Relaxed crystal structures

SmRuSi (P4/nmm), relaxed in PBE:
{"group": "P4/nmm", "origin": 2, "cell": {"a": 4.219, "c": 6.792}, "sites": [["Sm", "2c", 0.25, 0.25, 0.3211], ["Ru", "2a", 0.75, 0.25, 0], ["Si", "2c", 0.25, 0.25, 0.8202]]}

SmRu2Si2 (I4/mmm), relaxed in PBE:
{"group": "I4/mmm", "cell": {"a": 4.197, "c": 9.735}, "sites": [["Sm", "2a", 0, 0, 0], ["Ru", "4d", 0, 0.5, 0.25], ["Si", "4e", 0, 0, 0.3664]]}

SmRu2SiC (Cmcm), relaxed in PBE:
{"group": "Cmcm", "cell": {"a": 3.884, "b": 11.092, "c": 7.192}, "sites": [["Sm", "4c", 0, 0.5495, 0.25], ["Ru", "8f", 0, 0.8355, 0.0581], ["Si", "4c", 0, 0.2707, 0.25], ["C", "4a", 0, 0, 0]]}

SmFe2SiC (Cmcm), relaxed in PBE:
{"group": "Cmcm", "cell": {"a": 3.84, "b": 10.453, "c": 6.802}, "sites": [["Sm", "4c", 0, 0.5516, 0.25], ["Fe", "8f", 0, 0.8341, 0.063], ["Si", "4c", 0, 0.2712, 0.25], ["C", "4a", 0, 0, 0]]}

SmFe2SiC (Cmcm), no spin, relaxed in PBE:
{"group": "Cmcm", "cell": {"a": 3.838, "b": 10.48, "c": 6.753}, "sites": [["Sm", "4c", 0, 0.5532, 0.25], ["Fe", "8f", 0, 0.8354, 0.0642], ["Si", "4c", 0, 0.2717, 0.25], ["C", "4a", 0, 0, 0]]}

SmOsSi3 (I4mm), relaxed in PBE:
{"group": "I4mm", "cell": {"a": 4.229, "c": 9.941}, "sites": [["Sm", "2a", 0, 0, 0], ["Os", "2a", 0, 0, 0.6559], ["Si", "2a", 0, 0, 0.4204], ["Si", "4b", 0, 0.5, 0.2635]]}

SmMn2SiC (Cmcm), relaxed in PBE:
{"group": "Cmcm", "cell": {"a": 3.794, "b": 10.615, "c": 7.042}, "sites": [["Sm", "4c", 0, 0.5455, 0.25], ["Mn", "8f", 0, 0.8321, 0.0627], ["Si", "4c", 0, 0.2662, 0.25], ["C", "4a", 0, 0, 0]]}

SmRu2SiN (Cmcm), relaxed in PBE:
{"group": "Cmcm", "cell": {"a": 3.778, "b": 11.285, "c": 7.129}, "sites": [["Sm", "4c", 0, 0.5466, 0.25], ["Ru", "8f", 0, 0.8365, 0.0538], ["Si", "4c", 0, 0.2702, 0.25], ["N", "4a", 0, 0, 0]]}

SmSiO2N (P4/mmm), relaxed in PBE:
{"group": "P4/mmm", "cell": {"a": 3.675, "c": 3.707}, "sites": [["Sm", "1d", 0.5, 0.5, 0.5], ["Si", "1a", 0, 0, 0], ["O", "2f", 0, 0.5, 0], ["N", "1b", 0, 0, 0.5]]}

SmMo2SiC (Cmcm), relaxed in PBE:
{"group": "Cmcm", "cell": {"a": 3.803, "b": 11.327, "c": 7.724}, "sites": [["Sm", "4c", 0, 0.5353, 0.25], ["Mo", "8f", 0, 0.8285, 0.0599], ["Si", "4c", 0, 0.2561, 0.25], ["C", "4a", 0, 0, 0]]}

SmRu2SiP (I4mm), relaxed in PBE:
{"group": "I4mm", "cell": {"a": 4.13, "c": 9.729}, "sites": [["Sm", "2a", 0, 0, 0], ["Ru", "4b", 0, 0.5, 0.2459], ["Si", "2a", 0, 0, 0.3698], ["P", "2a", 0, 0, 0.6302]]}

SmRu2SiP (P4/mmm), no spin, relaxed in PBE:
{"group": "P4/mmm", "cell": {"a": 4.129, "c": 9.781}, "sites": [["Sm", "1a", 0, 0, 0], ["Sm", "1d", 0.5, 0.5, 0.5], ["Ru", "4i", 0, 0.5, 0.2433], ["Si", "2g", 0, 0, 0.3696], ["P", "2h", 0.5, 0.5, 0.1328]]}
